Monoclinic Mo2N3 from first principles

The starting structure is a guess, made by putting other elements into another crystal's structure, and relaxing or resizing it with learned potentials.

How was it computed?
r2SCAN: meta-GGA DFT (our DFT code), gave the structure
PBEsol: plane-wave DFT (our DFT code), relaxed for itself
MACE-MPA-0: machine-learned potential, relaxed for itself

Computing times, on virtual CPUs of a shared AMD EPYC server
Method | k-points | One run
r2SCAN (our DFT code) | 6×6×5 | 57 s on 1 CPU
r2SCAN (VASP) | 6×6×5 | not given
PBEsol (our DFT code) | 6×6×5 | 29 s on 1 CPU
r2SCAN+SOC (our DFT code) | 6×6×5 | 1.6 min on 1 CPU
HISS (our DFT code) | 4×4×3 | 61 s on 1 CPU
HSE06 (VASP) | 4×4×3 | not given
MACE-MPA-0 | n/a | under 1 s on 1 CPU
PBEsol+DMFT (w2dynamics) | 8×8×6 | not given
One run is the wall time to compute the 10-atom cell from scratch, at fixed geometry with those k-points, plus any analysis of its bands, orbitals and charges, which differs between methods. DMFT's k-points and times are for primitive cells, which can have fewer atoms, and one run covers its bands and all the iterations of its loop.

Where are the atoms?
data_Mo2N3
_symmetry_space_group_name_H-M 'Cm'
_symmetry_Int_Tables_number 8
_cell_length_a 4.99
_cell_length_b 8.587
_cell_length_c 5.315
_cell_angle_alpha 90
_cell_angle_beta 108.45
_cell_angle_gamma 90
loop_
_atom_site_label
_atom_site_fract_x
_atom_site_fract_y
_atom_site_fract_z
N1 0.4182 0 0.235
N2 0.2294 0 0.7352
N3 0.4039 0.3336 0.2377
N4 0.2481 0.3414 0.7375
Mo1 0.0015 0 0.0004
Mo2 0.8168 0 0.462
Mo3 0.4883 0.1683 0.979

What does the calculation predict?
Property | Method and value
Formation energy (eV/atom) | r2SCAN gives −0.502, PBEsol gives −0.551, MACE-MPA-0 gives −0.256
Volume per atom (Å³) | r2SCAN gives 10.80, PBEsol gives 10.63, MACE-MPA-0 gives 11.15
Bulk modulus (GPa) | PBEsol gives 259, MACE-MPA-0 gives 184
Shear modulus (GPa) | PBEsol gives 173, MACE-MPA-0 gives 91
Debye temperature from elasticity (K) | PBEsol gives 728, MACE-MPA-0 gives 538

It has no band gap in r2SCAN. In VASP, r2SCAN gives a formation energy of −0.545 eV/atom. The hybrid HSE06 in our DFT code has no result, as its electronic state failed the program's own checks. Dynamical mean-field theory (PBEsol+DMFT in w2dynamics; U = 3.7 eV and J = 0.53 eV on Mo d; a static U of 6 eV on N p) describes the paramagnet at 600 K. Such results depend on U and J, and some true Mott insulators stay metals. The paramagnet is a Fermi liquid. It has a mass enhancement of 1.0 and no large unscreened d moment.

What is known of its stability?
At 0 K, PBEsol finds no imaginary vibration at the zone centre.